Relaxed structures from a DFT study of Ni(CO)3 adsorbed on Al/Ni-terminated NiAl(110)

They can include metastable forms and reference structures, such as a clean host or a free molecule. Learned potentials proposed many of the starting structures, and made any amorphous part.

A slab (Al32C3Ni33O3), relaxed in rev-vdW-DF2 with the first 32 atoms held:
71
Lattice="9.9787 0 0 -3.3262 9.408 0 0 0 25" pbc="T T F"
Ni 0 0 6
Al 2.495 0 6
Ni 4.989 0 6
Al 7.484 0 6
Al -0.832 2.352 6
Ni 1.663 2.352 6
Al 4.158 2.352 6
Ni 6.652 2.352 6
Ni -1.663 4.704 6
Al 0.832 4.704 6
Ni 3.326 4.704 6
Al 5.821 4.704 6
Al -2.495 7.056 6
Ni 0 7.056 6
Al 2.495 7.056 6
Ni 4.989 7.056 6
Al 0.832 1.176 8.037
Ni 3.326 1.176 8.037
Al 5.821 1.176 8.037
Ni 8.316 1.176 8.037
Ni 0 3.528 8.037
Al 2.495 3.528 8.037
Ni 4.989 3.528 8.037
Al 7.484 3.528 8.037
Al -0.832 5.88 8.037
Ni 1.663 5.88 8.037
Al 4.158 5.88 8.037
Ni 6.653 5.88 8.037
Ni -1.663 8.232 8.037
Al 0.832 8.232 8.037
Ni 3.326 8.232 8.037
Al 5.821 8.232 8.037
Al 7.473 0.007 10.041
Al -0.825 2.348 10.042
Ni 6.661 2.361 10.015
Al 0.821 4.713 10.041
Ni 3.32 4.732 10.008
Al 5.815 4.708 10.028
Ni 8.31 4.693 10.015
Al 2.467 7.075 10.041
Ni 4.961 7.052 10.008
Ni 4.951 0.02 10.068
Ni 1.679 2.334 10.082
Al 4.154 2.364 10.075
Ni -0.031 7.086 10.068
Al 7.471 7.056 10.075
Ni -3.304 9.399 10.082
Al 2.487 0.005 10.155
Ni 8.324 1.194 11.969
Ni -0.014 3.514 11.969
Ni 5.013 3.604 11.962
Ni 6.588 5.833 11.962
Ni 1.628 5.919 11.962
Ni 3.278 8.252 11.962
Al 5.868 1.208 12.121
Al 2.459 3.647 12.108
Al -0.846 5.824 12.121
Al 5.697 8.226 12.108
Al 0.821 1.184 12.173
Ni 3.4 1.418 12.219
Al 7.482 3.53 12.185
Al 4.116 5.91 12.181
Ni -1.867 8.081 12.218
Al 0.819 8.241 12.164
Ni -0.603 9.246 13.94
C 3.401 1.658 14.056
C -2.093 8 14.056
O 3.611 2.371 14.968
O 7.284 7.564 14.968
C 0.155 8.71 15.467
O 0.68 8.339 16.416

A slab (Al32C3Ni33O3), relaxed in rev-vdW-DF2 with the first 32 atoms held:
71
Lattice="9.9787 0 0 -3.3262 9.408 0 0 0 25" pbc="T T F"
Ni 0 0 6
Al 2.495 0 6
Ni 4.989 0 6
Al 7.484 0 6
Al -0.832 2.352 6
Ni 1.663 2.352 6
Al 4.158 2.352 6
Ni 6.652 2.352 6
Ni -1.663 4.704 6
Al 0.832 4.704 6
Ni 3.326 4.704 6
Al 5.821 4.704 6
Al -2.495 7.056 6
Ni 0 7.056 6
Al 2.495 7.056 6
Ni 4.989 7.056 6
Al 0.832 1.176 8.037
Ni 3.326 1.176 8.037
Al 5.821 1.176 8.037
Ni 8.316 1.176 8.037
Ni 0 3.528 8.037
Al 2.495 3.528 8.037
Ni 4.989 3.528 8.037
Al 7.484 3.528 8.037
Al -0.832 5.88 8.037
Ni 1.663 5.88 8.037
Al 4.158 5.88 8.037
Ni 6.653 5.88 8.037
Ni -1.663 8.232 8.037
Al 0.832 8.232 8.037
Ni 3.326 8.232 8.037
Al 5.821 8.232 8.037
Ni 4.976 0.006 10.042
Al 7.467 0.016 10.045
Ni 1.672 2.342 10.041
Ni -1.64 4.717 10.012
Al 0.852 4.694 10.045
Ni 0.007 7.03 10.023
Al -2.493 7.059 10.033
Ni 4.994 7.083 10.012
Al -0.856 9.374 10.019
Ni 6.625 9.406 10.024
Al -0.833 2.352 10.051
Al 4.166 2.365 10.127
Ni 6.628 2.367 10.086
Ni 3.348 4.687 10.086
Al 5.827 4.714 10.071
Al 2.495 7.056 10.051
Ni 3.226 1.033 11.94
Ni 8.275 1.176 11.975
Ni 0.044 3.531 11.966
Ni 1.676 5.843 11.974
Ni 6.698 5.945 11.961
Ni -1.694 8.189 11.971
Ni 3.314 8.276 11.967
Al 0.794 1.157 12.149
Al 7.583 3.55 12.111
Al 4.145 5.981 12.111
Al 0.825 8.19 12.149
Al 5.748 1.188 12.196
Al 2.528 3.465 12.194
Ni 5.154 3.759 12.219
Al -0.808 5.875 12.181
Al 5.808 8.253 12.181
Ni 4.122 2.323 13.948
C 5.269 3.914 14.076
C 5.006 1.12 14.936
C 2.7 2.8 14.927
O 5.697 4.505 14.994
O 5.483 0.386 15.684
O 1.858 3.037 15.676

A slab (Al32C3Ni33O3), relaxed in rev-vdW-DF2 with the first 32 atoms held:
71
Lattice="9.9787 0 0 -3.3262 9.408 0 0 0 25" pbc="T T F"
Ni 0 0 6
Al 2.495 0 6
Ni 4.989 0 6
Al 7.484 0 6
Al -0.832 2.352 6
Ni 1.663 2.352 6
Al 4.158 2.352 6
Ni 6.652 2.352 6
Ni -1.663 4.704 6
Al 0.832 4.704 6
Ni 3.326 4.704 6
Al 5.821 4.704 6
Al -2.495 7.056 6
Ni 0 7.056 6
Al 2.495 7.056 6
Ni 4.989 7.056 6
Al 0.832 1.176 8.037
Ni 3.326 1.176 8.037
Al 5.821 1.176 8.037
Ni 8.316 1.176 8.037
Ni 0 3.528 8.037
Al 2.495 3.528 8.037
Ni 4.989 3.528 8.037
Al 7.484 3.528 8.037
Al -0.832 5.88 8.037
Ni 1.663 5.88 8.037
Al 4.158 5.88 8.037
Ni 6.653 5.88 8.037
Ni -1.663 8.232 8.037
Al 0.832 8.232 8.037
Ni 3.326 8.232 8.037
Al 5.821 8.232 8.037
Al -0.805 2.333 10.041
Ni 6.679 2.356 10.008
Al 0.841 4.697 10.041
Ni 3.331 4.715 10.015
Al 5.826 4.7 10.028
Ni 8.321 4.677 10.008
Ni 4.98 7.047 10.015
Al 2.488 7.061 10.043
Al 4.168 9.401 10.041
Ni 4.966 0.009 10.081
Ni 1.694 2.324 10.067
Al 4.17 2.352 10.075
Al -2.491 7.045 10.075
Ni -0.017 7.075 10.081
Ni -3.29 9.389 10.067
Al -0.826 9.404 10.156
Ni 8.362 1.156 11.962
Ni 0.034 3.49 11.962
Ni 5.053 3.576 11.962
Ni 6.628 5.804 11.961
Ni 1.677 5.894 11.97
Ni 3.317 8.215 11.97
Al 5.943 1.183 12.108
Al 2.508 3.583 12.121
Al -0.797 5.762 12.108
Al 5.773 8.201 12.12
Al 0.842 1.169 12.16
Ni 3.528 1.325 12.219
Al 7.525 3.499 12.181
Al 4.159 5.879 12.185
Ni -1.737 7.991 12.218
Al 0.842 8.225 12.172
Ni 2.255 0.169 13.939
C 3.75 1.407 14.057
C -1.741 7.754 14.056
O 4.351 1.84 14.971
O -1.949 7.043 14.97
C 1.478 0.715 15.452
O 0.936 1.094 16.389

A slab (Al32C3Ni33O3), relaxed in rev-vdW-DF2 with the first 32 atoms held:
71
Lattice="9.9787 0 0 -3.3262 9.408 0 0 0 25" pbc="T T F"
Ni 0 0 6
Al 2.495 0 6
Ni 4.989 0 6
Al 7.484 0 6
Al -0.832 2.352 6
Ni 1.663 2.352 6
Al 4.158 2.352 6
Ni 6.652 2.352 6
Ni -1.663 4.704 6
Al 0.832 4.704 6
Ni 3.326 4.704 6
Al 5.821 4.704 6
Al -2.495 7.056 6
Ni 0 7.056 6
Al 2.495 7.056 6
Ni 4.989 7.056 6
Al 0.832 1.176 8.037
Ni 3.326 1.176 8.037
Al 5.821 1.176 8.037
Ni 8.316 1.176 8.037
Ni 0 3.528 8.037
Al 2.495 3.528 8.037
Ni 4.989 3.528 8.037
Al 7.484 3.528 8.037
Al -0.832 5.88 8.037
Ni 1.663 5.88 8.037
Al 4.158 5.88 8.037
Ni 6.653 5.88 8.037
Ni -1.663 8.232 8.037
Al 0.832 8.232 8.037
Ni 3.326 8.232 8.037
Al 5.821 8.232 8.037
Ni 4.998 0.009 10.015
Ni 6.647 2.341 10.015
Ni 1.658 2.379 10.008
Al 4.152 2.356 10.028
Al 9.137 2.36 10.041
Al 0.805 4.723 10.041
Ni 3.299 4.7 10.008
Al 2.484 7.063 10.041
Al 4.165 9.403 10.042
Al 2.491 0.012 10.075
Al 5.809 4.703 10.075
Ni 8.284 4.732 10.068
Ni 5.012 7.046 10.081
Ni -0.037 7.076 10.068
Ni -3.31 9.389 10.081
Al 7.478 7.06 10.156
Ni 8.302 1.162 11.969
Ni 3.35 1.252 11.963
Ni 4.926 3.48 11.963
Ni -0.034 3.565 11.962
Ni 1.616 5.9 11.962
Ni 3.336 8.25 11.969
Al 0.797 1.294 12.109
Al 7.47 3.472 12.121
Al 4.035 5.873 12.109
Al 0.88 8.264 12.12
Al 5.819 1.177 12.185
Al 2.453 3.557 12.181
Ni 6.449 5.73 12.218
Al -0.842 5.887 12.159
Al 5.811 8.24 12.171
Ni -1.589 8.473 12.219
Ni -2.252 6.884 13.938
C 6.227 5.651 14.056
C -1.584 8.707 14.057
O 1.95 0.008 14.972
O 5.624 5.222 14.971
C -1.468 6.329 15.445
O -0.92 5.943 16.375

A slab (Al32C3Ni33O3), relaxed in rev-vdW-DF2 with the first 32 atoms held:
71
Lattice="9.9787 0 0 -3.3262 9.408 0 0 0 25" pbc="T T F"
Ni 0 0 6
Al 2.495 0 6
Ni 4.989 0 6
Al 7.484 0 6
Al -0.832 2.352 6
Ni 1.663 2.352 6
Al 4.158 2.352 6
Ni 6.652 2.352 6
Ni -1.663 4.704 6
Al 0.832 4.704 6
Ni 3.326 4.704 6
Al 5.821 4.704 6
Al -2.495 7.056 6
Ni 0 7.056 6
Al 2.495 7.056 6
Ni 4.989 7.056 6
Al 0.832 1.176 8.037
Ni 3.326 1.176 8.037
Al 5.821 1.176 8.037
Ni 8.316 1.176 8.037
Ni 0 3.528 8.037
Al 2.495 3.528 8.037
Ni 4.989 3.528 8.037
Al 7.484 3.528 8.037
Al -0.832 5.88 8.037
Ni 1.663 5.88 8.037
Al 4.158 5.88 8.037
Ni 6.653 5.88 8.037
Ni -1.663 8.232 8.037
Al 0.832 8.232 8.037
Ni 3.326 8.232 8.037
Al 5.821 8.232 8.037
Ni 4.981 0.003 10.022
Al 7.481 0.016 10.035
Ni 9.975 0.003 10.021
Ni 1.657 2.341 10.034
Al 9.131 2.35 10.035
Ni 8.31 4.71 10.022
Ni 0.018 7.043 10.048
Al -2.481 7.067 10.036
Ni 4.997 7.065 10.035
Al -0.838 9.391 10.036
Al 4.161 2.368 10.108
Ni 6.627 2.37 10.052
Al 0.838 4.705 10.068
Ni 3.346 4.691 10.064
Al 5.807 4.696 10.109
Al 2.496 7.05 10.068
Ni 3.276 1.099 11.954
Ni 8.296 1.19 11.967
Ni -0.056 3.492 11.958
Ni 1.68 5.868 12.025
Ni 6.708 5.953 11.954
Ni -1.654 8.225 11.983
Ni 3.341 8.296 11.958
Al 5.8 1.17 12.131
Al 2.412 3.478 12.117
Al 7.482 3.549 12.131
Al 4.177 5.975 12.119
Al 0.803 1.155 12.17
Al -0.815 5.872 12.171
Al 0.845 8.219 12.171
Al 5.831 8.265 12.171
Ni 4.956 3.551 12.274
Ni 3.405 4.646 14.018
C 5.053 3.48 14.125
C 2.208 3.699 14.964
C 3.901 6.082 14.974
O 5.586 3.103 15.097
O 1.453 3.153 15.637
O 4.169 6.97 15.653
